Relaxed point defects in CdZnSn2O6 (Pmc21)

Each is one defect in a periodic cell, named by the atoms that it adds and removes. Nearby atoms may have rearranged, and its site needn't be the most stable one. Unless it was free, the lattice is the bulk crystal's, which may come from another functional.

Sn in place of one O atom (Cd8O47Sn17Zn8, charge +6), loosely relaxed in r2SCAN:
80
Lattice="0 10.7886 0 0 0 -10.9167 -7.8657 5.3943 -5.4584" pbc="T T T"
O -6.572 13.184 -14.881
O -6.313 7.829 -14.763
Sn -5.832 9.684 -13.945
O -7.832 9.994 -13.785
Sn -5.943 14.706 -13.723
Cd -7.8 6.8 -13.457
Cd -7.809 12.193 -13.304
O -4.02 3.459 -13.203
O -4.117 9.079 -13.042
O -5.457 11.385 -12.88
O -5.245 6.071 -12.844
Sn -3.385 7.268 -12.782
O -2.607 11.246 -12.573
O -2.415 5.639 -12.296
O -6.505 13.759 -12.074
O -1.716 8.316 -11.908
O -1.801 3.125 -11.782
O -7.771 6.219 -11.273
Zn -3.678 3.903 -11.008
Zn -3.903 9.523 -10.905
Sn -5.866 12.183 -10.94
Sn -5.807 6.532 -10.783
O -3.943 7.446 -10.791
Sn -2.03 12.115 -10.828
Cd -7.769 9.416 -10.693
Cd -0.02 9.405 -10.699
Cd -7.846 14.803 -10.707
Cd -0.063 3.891 -10.637
Sn -1.742 6.618 -10.535
O -3.967 12.743 -10.331
O -5.524 10.315 -10.174
O -5.302 4.761 -10.12
O -2.415 10.304 -9.923
O -2.58 5.031 -9.679
O -6.435 7.939 -9.534
O -6.558 13.261 -9.373
O -1.49 2.376 -9.175
O -1.787 7.608 -8.839
O -7.847 15.499 -8.513
O -0.019 10.023 -8.431
Zn -3.891 12.237 -8.287
Sn -5.83 4.028 -8.241
Sn -5.888 9.54 -8.25
Sn -1.994 4.011 -8.058
Cd -7.815 6.889 -8.06
Sn -2.017 9.511 -8.086
Zn -3.725 6.846 -7.976
Cd -7.84 12.233 -7.924
O -4.004 8.827 -7.77
O -3.95 3.35 -7.67
O -5.451 5.924 -7.492
O -5.445 11.344 -7.439
O -2.537 11.251 -7.175
O -2.629 5.6 -6.901
O -6.611 8.416 -6.733
O -6.524 13.784 -6.646
O -1.452 3.066 -6.369
O -1.745 8.552 -6.271
Zn -3.846 3.999 -5.671
Sn -6.016 6.804 -5.707
O -7.796 11.453 -5.669
O -0.075 6.195 -5.643
Zn -3.754 9.363 -5.64
Sn -5.815 12.177 -5.57
Sn -2.017 12.154 -5.425
Sn -2.004 6.75 -5.346
O -4.053 7.377 -5.232
O -3.955 12.884 -4.996
O -5.309 10.338 -4.819
O -5.54 4.907 -4.716
O -2.53 10.451 -4.426
O -2.742 5.13 -4.225
Zn -4.412 6.091 -3.764
O -1.663 2.299 -3.653
O -1.985 7.71 -3.456
O -0.083 4.684 -3.033
Zn -3.833 12.308 -2.862
Sn -1.994 4.027 -2.662
Sn -1.903 9.694 -2.682
O -0.083 0.77 -0.343

Sn in place of one O atom (Cd8O47Sn17Zn8, charge -2), loosely relaxed in r2SCAN:
80
Lattice="0 10.7886 0 0 0 -10.9167 -7.8657 5.3943 -5.4584" pbc="T T T"
Cd -7.856 9.363 -16.135
O -6.557 7.839 -14.886
O -6.427 13.222 -14.779
O -7.865 15.455 -13.913
Sn -6.012 9.58 -13.697
Sn -5.91 14.786 -13.631
Cd -7.855 6.815 -13.411
O -3.93 3.373 -13.184
Sn -3.93 8.293 -12.946
O -5.488 11.431 -12.8
O -2.462 5.625 -12.579
O -5.424 5.656 -12.612
O -6.672 8.236 -12.082
O -6.411 13.778 -11.971
O -7.863 11.465 -11.201
Zn -3.952 4.013 -11.093
Sn -5.874 6.717 -10.902
Sn -2.005 6.698 -10.89
Sn -5.878 12.122 -10.923
Sn -1.988 12.117 -10.922
Zn -3.939 9.319 -10.735
Cd -7.855 14.776 -10.7
Cd -0.028 9.313 -10.649
O -3.927 12.809 -10.486
O -3.94 7.211 -10.135
O -5.428 4.89 -10.024
O -2.47 4.882 -10.011
O -5.398 10.38 -9.963
O -2.471 10.372 -9.969
O -1.494 7.844 -9.296
O -6.392 7.85 -9.3
O -1.55 2.364 -9.222
O -6.276 13.124 -9.204
O -0.079 4.727 -8.454
O -7.798 15.517 -8.464
O -7.862 10.076 -8.447
Zn -3.95 12.272 -8.385
Sn -5.843 4.076 -8.208
Sn -2.032 4.075 -8.206
Zn -3.933 6.873 -8.172
Sn -5.872 9.511 -8.173
Sn -1.997 9.515 -8.173
Cd -7.839 6.884 -7.913
Cd -0.027 6.89 -7.921
O -3.942 3.407 -7.753
O -3.931 8.876 -7.749
O -5.381 5.84 -7.265
O -5.352 11.296 -7.306
O -2.494 11.324 -7.335
O -2.505 5.831 -7.245
O -6.392 8.38 -6.612
O -1.448 8.378 -6.627
O -6.229 13.916 -6.465
O -1.725 3.177 -6.415
O -0.044 0.734 -5.693
O -7.863 6.065 -5.729
O -7.837 11.512 -5.682
Zn -3.879 3.94 -5.614
Sn -5.879 6.732 -5.483
Sn -1.972 6.749 -5.485
Zn -3.961 9.383 -5.545
Sn -5.859 12.155 -5.503
Sn -2.016 12.153 -5.509
O -3.925 7.438 -5.323
Cd -0.001 3.927 -5.176
O -3.937 12.811 -4.935
O -5.429 10.383 -4.66
O -2.454 10.373 -4.691
O -5.236 5.043 -4.421
O -2.59 5.071 -4.391
O -1.244 7.852 -3.993
O -1.459 2.422 -3.849
Zn -3.921 6.136 -3.133
Sn -1.861 9.554 -2.832
Zn -3.926 12.214 -2.83
Sn -1.944 3.996 -2.695
Cd -0.003 6.835 -2.464
O -2.406 11.382 -1.871
O -1.265 8.236 -1.16
O -1.419 2.967 -1.063

Sn in place of one O atom (Cd8O47Sn17Zn8, charge +3, atomic moments summing to 0.8 μB), loosely relaxed in r2SCAN:
80
Lattice="0 10.7886 0 0 0 -10.9167 -7.8657 5.3943 -5.4584" pbc="T T T"
Cd -7.854 14.783 -16.152
Cd -7.863 9.319 -16.11
O -6.367 7.795 -14.869
O -6.542 13.163 -14.83
Sn -5.94 9.515 -13.762
Sn -5.925 14.715 -13.69
Cd -7.77 6.774 -13.448
O -3.979 3.404 -13.194
Sn -3.374 7.671 -13.015
O -5.502 5.754 -12.851
O -5.321 11.196 -12.779
O -2.565 11.269 -12.61
O -2.458 5.814 -12.495
O -6.291 8.37 -12.146
O -6.469 13.652 -12.099
O -1.604 8.382 -11.945
O -1.737 3.182 -11.799
O -7.858 11.506 -11.108
Zn -3.792 3.939 -11.045
Sn -5.848 6.69 -10.981
Sn -1.991 1.366 -10.863
O -3.888 7.506 -10.924
Sn -5.835 12.122 -10.943
Sn -1.842 6.63 -10.703
Cd -7.74 9.327 -10.696
Zn -3.868 9.458 -10.703
Cd -7.748 14.81 -10.738
O -3.931 12.777 -10.373
O -5.351 4.906 -10.153
O -5.386 10.385 -9.996
O -2.385 10.367 -9.911
O -2.612 5.026 -9.783
O -6.292 7.882 -9.413
O -6.428 13.266 -9.369
O -1.465 2.377 -9.177
O -1.828 7.657 -8.996
O -7.723 15.591 -8.554
O -0.029 4.692 -8.455
O -0.029 9.983 -8.463
Sn -5.775 4.083 -8.266
Zn -3.916 12.248 -8.316
Sn -5.872 9.522 -8.201
Sn -1.98 4.048 -8.12
Sn -1.995 9.53 -8.081
Zn -3.701 6.889 -8.015
Cd -7.775 6.96 -8.048
Cd -0.039 6.834 -7.858
Cd -7.778 12.241 -7.94
O -3.924 3.381 -7.704
O -3.958 8.859 -7.711
O -5.34 5.906 -7.429
O -5.415 11.314 -7.341
O -2.53 11.297 -7.225
O -2.487 5.715 -7.023
O -6.521 8.401 -6.679
O -6.449 13.798 -6.642
O -1.574 8.492 -6.382
O -1.643 3.175 -6.322
O -0.009 0.821 -5.757
Zn -3.776 3.946 -5.664
Sn -5.948 6.747 -5.672
O -7.819 11.492 -5.704
Zn -3.84 9.353 -5.553
Sn -5.832 12.147 -5.509
Sn -2.008 12.163 -5.45
Sn -1.93 6.748 -5.361
O -3.971 7.377 -5.227
O -3.963 12.832 -4.959
O -5.454 4.906 -4.686
O -5.346 10.317 -4.627
O -2.513 10.436 -4.495
O -2.707 5.107 -4.299
O -1.618 2.345 -3.683
Zn -4.36 6.086 -3.598
O -1.607 7.788 -3.632
O -0.04 4.662 -3.022
Zn -3.864 12.251 -2.871
Sn -1.739 9.762 -2.752
Sn -1.996 4.078 -2.672
O -0.05 0.754 -0.383

Sn in place of one O atom (Cd8O47Sn17Zn8, charge +5, atomic moments summing to 0.9 μB), loosely relaxed in r2SCAN:
80
Lattice="0 10.7886 0 0 0 -10.9167 -7.8657 5.3943 -5.4584" pbc="T T T"
O -6.536 13.217 -14.852
O -6.333 7.86 -14.766
Sn -5.816 9.698 -13.929
O -7.821 10.007 -13.767
Sn -5.955 14.763 -13.669
Cd -7.797 6.786 -13.442
Cd -7.822 12.219 -13.317
O -4.009 3.473 -13.177
O -4.089 9.14 -13.001
Sn -3.41 7.262 -12.883
O -5.458 11.413 -12.873
O -5.485 5.922 -12.787
O -2.56 11.286 -12.608
O -2.38 5.632 -12.305
O -6.516 13.766 -12.05
O -1.74 8.322 -11.937
O -1.773 3.118 -11.78
O -7.836 6.193 -11.228
Zn -3.687 3.9 -11.008
O -3.961 7.405 -10.863
Zn -3.915 9.483 -10.91
Sn -5.867 12.179 -10.94
Sn -5.843 6.491 -10.792
Sn -2.023 12.112 -10.831
Cd -7.787 9.414 -10.68
Cd -0.03 9.394 -10.689
Cd -0.053 3.907 -10.629
Sn -1.781 6.627 -10.579
O -3.962 12.741 -10.331
O -5.525 10.308 -10.17
O -5.286 4.762 -10.073
O -2.444 10.306 -9.942
O -2.565 5.015 -9.699
O -6.434 7.921 -9.543
O -6.532 13.248 -9.352
O -1.501 2.362 -9.161
O -1.786 7.626 -8.89
O -0.056 10.016 -8.454
O -7.827 15.512 -8.498
Sn -5.888 9.536 -8.253
Zn -3.906 12.246 -8.3
Sn -5.829 4.03 -8.223
Sn -1.98 4.018 -8.065
Sn -2.03 9.517 -8.107
Zn -3.743 6.843 -7.975
Cd -7.825 6.898 -8.038
Cd -7.847 12.228 -7.913
O -4.007 8.819 -7.789
O -3.943 3.362 -7.644
O -5.451 5.916 -7.464
O -5.453 11.341 -7.425
O -2.572 11.248 -7.18
O -2.593 5.631 -6.94
O -6.595 8.412 -6.726
O -6.523 13.789 -6.629
O -1.45 3.059 -6.381
O -1.742 8.549 -6.314
Zn -3.839 3.985 -5.667
O -0.053 6.188 -5.655
Sn -6.006 6.805 -5.68
Zn -3.761 9.367 -5.644
O -7.796 11.48 -5.639
Sn -5.818 12.187 -5.55
Sn -1.982 6.756 -5.358
Sn -2.015 12.145 -5.43
O -4.034 7.382 -5.253
Cd -0.011 9.379 -5.218
O -3.949 12.873 -4.986
O -5.313 10.346 -4.807
O -5.527 4.924 -4.698
O -2.536 10.443 -4.431
O -2.685 5.081 -4.286
Zn -4.367 6.069 -3.752
O -1.652 2.314 -3.668
O -1.843 7.758 -3.524
O -0.067 4.674 -3.021
Zn -3.838 12.333 -2.859
Sn -1.988 4.027 -2.66
Sn -1.892 9.697 -2.686
O -0.072 0.766 -0.317

Sn in place of one Cd atom (Cd7O48Sn17Zn8, charge +2), loosely relaxed in r2SCAN:
80
Lattice="0 10.7886 0 0 0 -10.9167 -7.8657 5.3943 -5.4584" pbc="T T T"
Cd -7.864 14.711 -16.1
Sn -7.865 9.229 -16.012
O -6.517 7.895 -14.848
O -6.366 13.152 -14.732
O -7.865 10.04 -14.04
O -7.865 15.439 -13.902
Sn -5.855 4.065 -13.648
Sn -5.815 9.474 -13.62
O -3.897 3.389 -13.136
O -3.917 8.773 -13.137
O -5.396 5.887 -12.79
O -5.335 11.25 -12.747
O -6.383 8.381 -12.026
O -6.33 13.794 -11.987
Zn -3.942 3.917 -11.028
Zn -3.934 9.307 -10.994
Sn -5.864 6.698 -10.926
Sn -2.016 6.683 -10.909
Sn -5.851 12.095 -10.931
Sn -1.998 12.068 -10.926
Cd -7.865 14.703 -10.667
Cd -7.865 9.318 -10.649
O -3.935 7.369 -10.423
O -3.886 12.769 -10.409
O -5.327 4.94 -9.993
O -2.431 4.874 -10.026
O -5.351 10.331 -10.007
O -2.476 10.297 -10.019
O -1.348 2.502 -9.388
O -6.36 7.79 -9.262
O -1.505 7.757 -9.269
O -6.327 13.147 -9.269
Zn -3.964 6.857 -8.309
Zn -3.993 12.223 -8.293
Sn -5.872 4.054 -8.191
Sn -2.049 4.08 -8.161
Sn -5.884 9.479 -8.197
Sn -2.009 9.459 -8.188
Cd 0 1.433 -7.901
Cd -0.001 6.855 -7.924
O -3.948 3.379 -7.68
O -3.969 8.786 -7.677
O -5.409 5.862 -7.292
O -2.531 5.852 -7.284
O -5.36 11.215 -7.252
O -2.47 11.28 -7.328
O -1.483 2.988 -6.566
O -6.416 13.714 -6.558
O -1.538 8.403 -6.525
O -6.488 8.468 -6.475
O -0.001 6.106 -5.771
O 0 0.715 -5.691
Zn -3.919 9.31 -5.567
Zn -3.93 3.912 -5.536
Sn -5.867 6.673 -5.47
Sn -2.014 6.701 -5.47
Sn -5.849 12.077 -5.452
Sn -2.001 12.092 -5.465
O -3.978 7.373 -4.952
O -3.929 12.763 -4.966
O -5.389 4.902 -4.564
O -5.433 10.267 -4.572
O -2.513 4.937 -4.546
O -2.539 10.336 -4.529
O -1.511 2.392 -3.798
O -1.545 7.751 -3.806
O 0 4.697 -3.012
O 0 10.014 -3.009
Zn -3.893 12.249 -2.851
Zn -3.869 6.829 -2.835
Sn -1.982 4.084 -2.737
Sn -1.993 9.447 -2.73
Cd 0 1.401 -2.513
Cd 0 6.864 -2.463
O -2.509 5.817 -1.789
O -2.459 11.252 -1.827
O -1.449 8.32 -1.097
O -1.382 3.077 -1.014
O -0.001 0.718 -0.285
O 0 5.848 -0.215

Sn in place of one Zn atom (Cd8O48Sn17Zn7, charge +2), loosely relaxed in r2SCAN:
80
Lattice="0 10.7886 0 0 0 -10.9167 -7.8657 5.3943 -5.4584" pbc="T T T"
O -6.407 7.758 -14.705
O -6.251 13.076 -14.646
Sn -5.858 4.07 -13.668
Sn -5.916 9.478 -13.748
O -3.935 8.8 -13.367
O -3.935 3.413 -13.153
O -5.379 5.867 -12.751
O -5.216 11.093 -12.592
O -2.648 11.094 -12.594
O -6.367 13.798 -12.013
O -6.05 8.573 -11.903
O -1.813 8.57 -11.905
Sn -3.934 9.479 -11.332
O -7.847 6.18 -11.218
O -7.839 11.515 -11.182
Zn -3.932 3.966 -11.042
Sn -1.994 1.372 -10.914
Sn -5.858 6.72 -10.936
Sn -2.012 6.723 -10.936
Sn -5.874 12.161 -10.914
Cd -0.03 3.987 -10.689
Cd -7.815 9.334 -10.675
Cd -0.053 9.334 -10.677
Cd -7.84 14.774 -10.688
O -3.935 7.513 -10.509
O -3.933 12.818 -10.44
O -5.339 4.982 -9.995
O -2.523 4.981 -9.995
O -5.281 10.383 -9.97
O -2.585 10.382 -9.971
O -1.505 2.433 -9.274
O -6.367 7.813 -9.296
O -1.507 7.812 -9.294
O -6.362 13.223 -9.274
O -0.002 4.705 -8.468
O -7.859 10.015 -8.479
O -0.01 10.014 -8.481
O -7.865 15.493 -8.467
Zn -3.934 12.247 -8.318
Sn -5.857 4.096 -8.187
Sn -2.009 4.093 -8.187
Zn -3.931 6.846 -8.23
Sn -5.853 9.462 -8.172
Sn -2.016 9.463 -8.174
Cd -0.054 1.394 -7.968
Cd -7.814 12.184 -7.967
Cd -7.836 6.89 -7.922
Cd -0.035 6.89 -7.922
O -3.934 3.406 -7.68
O -3.934 8.781 -7.69
O -5.384 5.865 -7.271
O -2.483 5.861 -7.27
O -5.388 11.263 -7.302
O -2.482 11.261 -7.3
O -1.418 3.015 -6.554
O -6.443 13.806 -6.551
O -6.371 8.4 -6.52
O -1.499 8.4 -6.521
Zn -3.936 3.961 -5.58
Zn -3.931 9.312 -5.558
Sn -5.881 6.708 -5.452
Sn -1.987 6.707 -5.451
Sn -5.861 12.135 -5.485
Sn -2.006 12.135 -5.485
O -3.933 7.371 -4.975
O -3.933 12.807 -5.038
O -5.378 4.928 -4.558
O -2.491 4.927 -4.558
O -2.494 10.35 -4.583
O -5.369 10.35 -4.586
O -1.461 7.758 -3.787
O -1.619 2.289 -3.73
Zn -3.934 6.816 -2.882
Zn -3.931 12.273 -2.873
Sn -2.011 4.069 -2.753
Sn -1.951 9.477 -2.826
O -2.495 5.862 -1.83
O -1.503 3.009 -1.098
O -0.029 0.727 -0.264
O -0.023 6.183 -0.301
